Relaxed surfaces of CaRh2B2 (Fddd)

Miller indices refer to the conventional cell with roughly a = 5.8 Å, b = 9.2 Å, c = 10.6 Å. A slab's termination, or an adsorbate's site, needn't be the most stable one. Unless it was free, the lattice is the bulk crystal's, which may come from another functional.

A (001) slab with O added as an adsorbate (8 B, 4 Ca, 1 O and 8 Rh atoms), relaxed in RPBE with the first 14 atoms held:
21
Lattice="5.5449 0 0 -2.3121 5.0399 0 0 0 25.5472" pbc="T T F"
Rh -1.734 3.78 6.46
Ca -0.578 1.26 7.503
B 2.529 3.008 7.707
B -0.452 4.551 7.707
Rh 2.194 1.26 8.788
Rh 1.038 3.78 8.918
B 3.631 0.434 10.128
B 0.758 2.086 10.128
Ca -1.734 3.78 10.289
Rh -0.578 1.26 11.498
Rh 2.194 1.26 11.549
Ca 1.038 3.78 12.758
B 0.858 0.434 12.919
B 3.53 2.086 12.919
Rh 3.769 3.77 14.171
Rh -0.568 1.285 14.263
B 2.266 4.662 15.256
Rh 0.769 3.346 15.422
Ca 2.191 0.966 16.159
B -0.987 2.541 16.201
O 3.822 2.205 17.193

A (001) slab with O added as an adsorbate (8 B, 4 Ca, 1 O and 8 Rh atoms), relaxed in RPBE with the first 14 atoms held:
21
Lattice="5.5449 0 0 -2.3121 5.0399 0 0 0 25.5472" pbc="T T F"
Rh -1.734 3.78 6.46
Ca -0.578 1.26 7.503
B 2.529 3.008 7.707
B -0.452 4.551 7.707
Rh 2.194 1.26 8.788
Rh 1.038 3.78 8.918
B 3.631 0.434 10.128
B 0.758 2.086 10.128
Ca -1.734 3.78 10.289
Rh -0.578 1.26 11.498
Rh 2.194 1.26 11.549
Ca 1.038 3.78 12.758
B 0.858 0.434 12.919
B 3.53 2.086 12.919
Rh -1.625 3.776 14.086
Rh 4.937 1.168 14.307
B -0.359 2.777 15.407
Rh 0.73 4.332 15.636
B 2.903 4.649 15.755
Ca 2.188 1.917 16.075
O 2.578 4.119 16.927

A (001) slab (8 B, 4 Ca and 8 Rh atoms), relaxed in RPBE with the first 14 atoms held:
20
Lattice="5.5449 0 0 -2.3121 5.0399 0 0 0 25.5472" pbc="T T F"
Rh -1.734 3.78 6.46
Ca -0.578 1.26 7.503
B 2.529 3.008 7.707
B -0.452 4.551 7.707
Rh 2.194 1.26 8.788
Rh 1.038 3.78 8.918
B 3.631 0.434 10.128
B 0.758 2.086 10.128
Ca -1.734 3.78 10.289
Rh -0.578 1.26 11.498
Rh 2.194 1.26 11.549
Ca 1.038 3.78 12.758
B 0.858 0.434 12.919
B 3.53 2.086 12.919
Rh 3.81 3.78 14.133
Rh -0.576 1.26 14.259
B -0.245 3.006 15.343
B 2.322 4.555 15.345
Ca 2.193 1.265 15.547
Rh 1.034 3.788 16.59
